Relaxed structures from a DFT study of SiClN(CH3)2 adsorbed on Ni-terminated δ-Ni2Si(100) (axes b < a < c)

They can include metastable forms and reference structures, such as a clean host or a free molecule. Learned potentials proposed many of the starting structures, and made any amorphous part.

A slab (C2ClH6NNi48Si25), relaxed in rev-vdW-DF2 with the first 32 atoms held:
83
Lattice="10.2355 0 0 -0.551 10.2207 0 0 0 25" pbc="T T F"
Ni 0.311 1.679 6
Ni 7.85 4.234 6
Ni 5.154 6.789 6
Ni 2.457 9.344 6
Ni 4.737 0.949 6.646
Ni 2.041 3.504 6.646
Ni 9.58 6.059 6.646
Ni 6.883 8.614 6.646
Si 9.008 0.055 6.872
Si 6.311 2.61 6.872
Si 3.615 5.165 6.872
Si 0.918 7.72 6.872
Si 2.542 1.332 7.232
Si -0.155 3.887 7.232
Si 7.384 6.443 7.232
Si 4.687 8.998 7.232
Ni 8.507 2.226 7.459
Ni 5.81 4.782 7.459
Ni 3.114 7.337 7.459
Ni 0.417 9.892 7.459
Ni 6.777 0.401 8.104
Ni 4.081 2.956 8.104
Ni 1.384 5.511 8.104
Ni 8.923 8.067 8.104
Ni 0.762 2.154 8.508
Ni 8.3 4.709 8.508
Ni 5.604 7.264 8.508
Ni 2.907 9.819 8.508
Ni 9.268 0.329 9.154
Ni 6.571 2.884 9.154
Ni 3.874 5.439 9.154
Ni 1.178 7.994 9.154
Si 5.002 1.217 9.345
Si 2.299 3.774 9.323
Si 9.834 6.338 9.347
Si 7.144 8.888 9.349
Si 8.731 2.463 9.786
Si 6.038 5.019 9.778
Si 3.338 7.58 9.788
Si 0.641 10.126 9.791
Ni 2.775 1.576 9.917
Ni 0.083 4.134 9.919
Ni 7.618 6.689 9.934
Ni 4.923 9.246 9.933
Ni 7.199 0.845 10.54
Ni 1.782 5.96 10.536
Ni 9.34 8.51 10.542
Ni 4.497 3.37 10.565
Ni 7.892 4.278 11.033
Ni 5.188 6.835 11.04
Ni 2.501 9.382 11.039
Ni 0.33 1.698 11.055
Ni 4.712 0.938 11.584
Ni 2.003 3.45 11.557
Ni 9.581 6.049 11.585
Ni 6.865 8.593 11.577
Si 3.581 5.144 12
Si 2.534 1.286 12.226
Ni 8.466 2.199 12.236
Si 10.012 3.884 12.212
Ni 5.802 4.75 12.198
Ni 3.072 7.322 12.243
Ni 0.398 9.844 12.232
Si 6.236 2.527 12.274
Si 7.374 6.429 12.261
Si 0.844 7.628 12.349
Si 4.67 8.981 12.264
Si 8.398 10.208 12.279
Ni 6.744 0.353 12.901
Ni 1.396 5.405 12.936
Ni 8.877 8.034 12.914
Ni 4.019 2.969 12.978
Si 2.099 3.74 14.175
H 4.219 5.518 14.849
N 3.725 3.451 14.927
Cl 0.849 2.425 15.25
H 3.45 1.398 15.415
H 5.552 4.44 15.356
C 4.47 4.625 15.434
H 5.055 2.077 15.809
C 3.973 2.282 15.796
H 4.206 4.802 16.492
H 3.632 2.488 16.826

A slab (C2ClH6NNi48Si25), relaxed in rev-vdW-DF2 with the first 32 atoms held:
83
Lattice="10.2355 0 0 -0.551 10.2207 0 0 0 25" pbc="T T F"
Ni 0.311 1.679 6
Ni 7.85 4.234 6
Ni 5.154 6.789 6
Ni 2.457 9.344 6
Ni 4.737 0.949 6.646
Ni 2.041 3.504 6.646
Ni 9.58 6.059 6.646
Ni 6.883 8.614 6.646
Si 9.008 0.055 6.872
Si 6.311 2.61 6.872
Si 3.615 5.165 6.872
Si 0.918 7.72 6.872
Si 2.542 1.332 7.232
Si -0.155 3.887 7.232
Si 7.384 6.443 7.232
Si 4.687 8.998 7.232
Ni 8.507 2.226 7.459
Ni 5.81 4.782 7.459
Ni 3.114 7.337 7.459
Ni 0.417 9.892 7.459
Ni 6.777 0.401 8.104
Ni 4.081 2.956 8.104
Ni 1.384 5.511 8.104
Ni 8.923 8.067 8.104
Ni 0.762 2.154 8.508
Ni 8.3 4.709 8.508
Ni 5.604 7.264 8.508
Ni 2.907 9.819 8.508
Ni 9.268 0.329 9.154
Ni 6.571 2.884 9.154
Ni 3.874 5.439 9.154
Ni 1.178 7.994 9.154
Si 5.002 1.217 9.343
Si 2.299 3.774 9.296
Si 9.832 6.338 9.343
Si 7.144 8.887 9.346
Si 8.734 2.464 9.785
Si 6.036 5.019 9.78
Si 3.337 7.58 9.788
Si 0.64 10.128 9.793
Ni 2.777 1.577 9.907
Ni 0.087 4.135 9.915
Ni 7.615 6.688 9.932
Ni 4.924 9.243 9.929
Ni 7.203 0.842 10.539
Ni 1.778 5.967 10.537
Ni 9.339 8.51 10.54
Ni 4.508 3.372 10.58
Ni 7.887 4.275 11.038
Ni 5.183 6.832 11.048
Ni 2.496 9.386 11.037
Ni 0.338 1.706 11.064
Ni 2.029 3.472 11.517
Ni 4.705 0.93 11.579
Ni 9.574 6.046 11.578
Ni 6.864 8.593 11.574
Si 3.584 5.162 12.011
Si 2.524 1.293 12.217
Ni 8.471 2.197 12.236
Si 6.237 2.521 12.221
Si -0.206 3.878 12.202
Ni 5.801 4.748 12.217
Ni 3.064 7.331 12.245
Ni 0.393 9.847 12.238
Si 7.37 6.429 12.258
Si 0.836 7.628 12.337
Si 4.669 8.981 12.262
Si 8.393 10.206 12.279
Ni 6.74 0.355 12.896
Ni 1.384 5.398 12.927
Ni 8.874 8.032 12.912
Ni 3.967 2.957 12.989
Si 2.057 3.704 14.162
H 9.259 2.235 15.075
N 1.103 2.653 15.13
H 9.687 3.972 15.128
Cl 4.056 3.563 15.202
H 0.925 0.559 15.276
H 2.596 1.18 15.392
C 9.966 2.975 15.499
C 1.554 1.38 15.672
H 9.855 2.972 16.598
H 1.481 1.373 16.774

A slab (C2ClH6NNi48Si25), relaxed in rev-vdW-DF2 with the first 32 atoms held:
83
Lattice="10.2355 0 0 -0.551 10.2207 0 0 0 25" pbc="T T F"
Ni 0.311 1.679 6
Ni 7.85 4.234 6
Ni 5.154 6.789 6
Ni 2.457 9.344 6
Ni 4.737 0.949 6.646
Ni 2.041 3.504 6.646
Ni 9.58 6.059 6.646
Ni 6.883 8.614 6.646
Si 9.008 0.055 6.872
Si 6.311 2.61 6.872
Si 3.615 5.165 6.872
Si 0.918 7.72 6.872
Si 2.542 1.332 7.232
Si -0.155 3.887 7.232
Si 7.384 6.443 7.232
Si 4.687 8.998 7.232
Ni 8.507 2.226 7.459
Ni 5.81 4.782 7.459
Ni 3.114 7.337 7.459
Ni 0.417 9.892 7.459
Ni 6.777 0.401 8.104
Ni 4.081 2.956 8.104
Ni 1.384 5.511 8.104
Ni 8.923 8.067 8.104
Ni 0.762 2.154 8.508
Ni 8.3 4.709 8.508
Ni 5.604 7.264 8.508
Ni 2.907 9.819 8.508
Ni 9.268 0.329 9.154
Ni 6.571 2.884 9.154
Ni 3.874 5.439 9.154
Ni 1.178 7.994 9.154
Si 4.984 1.218 9.275
Si 7.154 8.881 9.347
Si 2.295 3.782 9.36
Si 9.841 6.333 9.351
Si 8.74 2.46 9.787
Si 6.036 5.03 9.783
Si 3.337 7.571 9.792
Si 0.637 10.131 9.793
Ni 2.763 1.578 9.928
Ni 0.082 4.135 9.939
Ni 7.623 6.691 9.936
Ni 4.929 9.242 9.881
Ni 4.476 3.414 10.535
Ni 1.802 5.955 10.543
Ni 9.345 8.509 10.543
Ni 7.218 0.801 10.583
Ni 0.343 1.727 11.049
Ni 7.889 4.274 11.038
Ni 5.197 6.829 11.041
Ni 2.472 9.366 11.062
Ni 4.699 0.913 11.472
Ni 2.045 3.466 11.602
Ni 9.564 6.041 11.582
Ni 6.857 8.607 11.59
Si 6.281 2.575 11.918
Ni 5.784 4.771 12.242
Ni 3.095 7.287 12.232
Si 4.664 8.972 12.165
Ni 0.37 9.875 12.235
Si 2.533 1.306 12.27
Ni 8.49 2.203 12.256
Si -0.164 3.872 12.265
Si 3.543 5.067 12.308
Si 7.373 6.43 12.265
Si 0.859 7.659 12.29
Si 8.358 10.204 12.307
Ni 4.119 2.858 12.944
Ni 1.344 5.475 12.909
Ni 8.889 8.029 12.905
Ni 6.653 0.427 12.989
Si 5.672 2.225 14.365
H 3.474 10.165 14.688
N 6.052 0.544 14.929
H 4.592 8.868 15.213
C 4.34 9.935 15.323
H 8.055 0.888 15.55
Cl 6.837 3.457 15.61
C 7.188 0.284 15.839
H 6.904 9.439 15.771
H 4.074 10.136 16.375
H 6.912 0.523 16.88

A slab (C2ClH6NNi48Si25), relaxed in rev-vdW-DF2 with the first 32 atoms held:
83
Lattice="10.2355 0 0 -0.551 10.2207 0 0 0 25" pbc="T T F"
Ni 0.311 1.679 6
Ni 7.85 4.234 6
Ni 5.154 6.789 6
Ni 2.457 9.344 6
Ni 4.737 0.949 6.646
Ni 2.041 3.504 6.646
Ni 9.58 6.059 6.646
Ni 6.883 8.614 6.646
Si 9.008 0.055 6.872
Si 6.311 2.61 6.872
Si 3.615 5.165 6.872
Si 0.918 7.72 6.872
Si 2.542 1.332 7.232
Si -0.155 3.887 7.232
Si 7.384 6.443 7.232
Si 4.687 8.998 7.232
Ni 8.507 2.226 7.459
Ni 5.81 4.782 7.459
Ni 3.114 7.337 7.459
Ni 0.417 9.892 7.459
Ni 6.777 0.401 8.104
Ni 4.081 2.956 8.104
Ni 1.384 5.511 8.104
Ni 8.923 8.067 8.104
Ni 0.762 2.154 8.508
Ni 8.3 4.709 8.508
Ni 5.604 7.264 8.508
Ni 2.907 9.819 8.508
Ni 9.268 0.329 9.154
Ni 6.571 2.884 9.154
Ni 3.874 5.439 9.154
Ni 1.178 7.994 9.154
Si 4.989 1.234 9.347
Si 7.139 8.875 9.274
Si 2.3 3.78 9.351
Si 9.844 6.328 9.36
Si 8.728 2.472 9.786
Si 6.037 5.015 9.793
Si 3.336 7.573 9.792
Si 0.654 10.131 9.782
Ni 2.777 1.584 9.936
Ni 0.08 4.138 9.939
Ni 7.618 6.677 9.928
Ni 4.918 9.252 9.882
Ni 4.5 3.402 10.543
Ni 1.805 5.953 10.543
Ni 9.36 8.486 10.535
Ni 7.153 0.863 10.583
Ni 0.35 1.721 11.038
Ni 7.897 4.269 11.049
Ni 2.495 9.391 11.041
Ni 5.175 6.806 11.062
Ni 6.85 8.576 11.472
Ni 4.733 0.923 11.59
Ni 2.024 3.487 11.582
Ni 9.541 6.062 11.602
Si 8.975 0.024 11.916
Ni 5.796 4.735 12.235
Ni 3.066 7.316 12.232
Si 4.665 8.974 12.167
Ni 0.408 9.866 12.242
Si 2.531 1.321 12.265
Ni 8.485 2.209 12.255
Si 6.246 2.509 12.306
Si -0.169 3.878 12.265
Si 3.557 5.103 12.29
Si 7.359 6.433 12.27
Si 0.825 7.644 12.308
Ni 4.045 2.921 12.905
Ni 1.351 5.471 12.909
Ni 8.824 8.101 12.945
Ni 6.811 0.28 12.989
Si 8.113 9.623 14.363
H 5.929 7.855 14.697
N 6.416 9.913 14.931
H 4.572 8.901 15.22
C 5.651 8.709 15.329
H 7.208 1.712 15.547
Cl 9.834 0.636 15.602
C 6.649 0.815 15.839
H 5.571 1.026 15.771
H 5.867 8.459 16.382
H 6.902 0.555 16.88

A slab (C2ClH6NNi48Si25), relaxed in rev-vdW-DF2 with the first 32 atoms held:
83
Lattice="10.2355 0 0 -0.551 10.2207 0 0 0 25" pbc="T T F"
Ni 0.311 1.679 6
Ni 7.85 4.234 6
Ni 5.154 6.789 6
Ni 2.457 9.344 6
Ni 4.737 0.949 6.646
Ni 2.041 3.504 6.646
Ni 9.58 6.059 6.646
Ni 6.883 8.614 6.646
Si 9.008 0.055 6.872
Si 6.311 2.61 6.872
Si 3.615 5.165 6.872
Si 0.918 7.72 6.872
Si 2.542 1.332 7.232
Si -0.155 3.887 7.232
Si 7.384 6.443 7.232
Si 4.687 8.998 7.232
Ni 8.507 2.226 7.459
Ni 5.81 4.782 7.459
Ni 3.114 7.337 7.459
Ni 0.417 9.892 7.459
Ni 6.777 0.401 8.104
Ni 4.081 2.956 8.104
Ni 1.384 5.511 8.104
Ni 8.923 8.067 8.104
Ni 0.762 2.154 8.508
Ni 8.3 4.709 8.508
Ni 5.604 7.264 8.508
Ni 2.907 9.819 8.508
Ni 9.268 0.329 9.154
Ni 6.571 2.884 9.154
Ni 3.874 5.439 9.154
Ni 1.178 7.994 9.154
Si 4.981 1.234 9.348
Si 7.125 8.869 9.277
Si 2.302 3.78 9.376
Si 9.848 6.319 9.37
Si 8.755 2.499 9.728
Si 6.059 5.007 9.812
Si 3.339 7.582 9.796
Si 0.667 10.144 9.754
Ni 7.623 6.672 9.937
Ni 4.913 9.261 9.907
Ni 2.779 1.586 9.966
Ni 0.084 4.145 9.975
Ni 7.168 0.966 10.539
Ni 4.493 3.416 10.541
Ni 1.813 5.947 10.541
Ni 9.424 8.451 10.557
Ni 0.329 1.744 10.979
Ni 5.163 6.793 11.053
Ni 2.459 9.394 11.058
Ni 7.914 4.105 11.152
Ni 6.805 8.538 11.489
Ni 4.749 0.938 11.592
Ni 2.025 3.474 11.613
Ni 9.519 6.053 11.626
Si 8.364 10.19 11.68
Ni 5.804 4.745 12.238
Ni 3.063 7.314 12.231
Si 4.643 8.983 12.232
Si 2.559 1.319 12.316
Si 6.327 2.521 12.343
Si -0.174 3.853 12.32
Si 3.556 5.096 12.301
Si 7.373 6.443 12.294
Si 0.818 7.679 12.269
Ni 0.364 9.946 12.296
Ni 8.607 2.04 12.554
Ni 6.808 0.298 12.876
Ni 4.094 2.923 12.907
Ni 1.341 5.491 12.892
Ni 8.823 8.209 12.971
Si 9.793 0.554 13.949
H 6.588 9.691 14.704
N 8.67 9.207 14.759
H 0.419 8.665 15.298
C 7.337 9.231 15.387
Cl 0.429 1.63 15.551
H 6.997 8.204 15.596
C 9.641 8.622 15.718
H 9.378 7.569 15.901
H 7.352 9.819 16.323
H 9.625 9.174 16.673
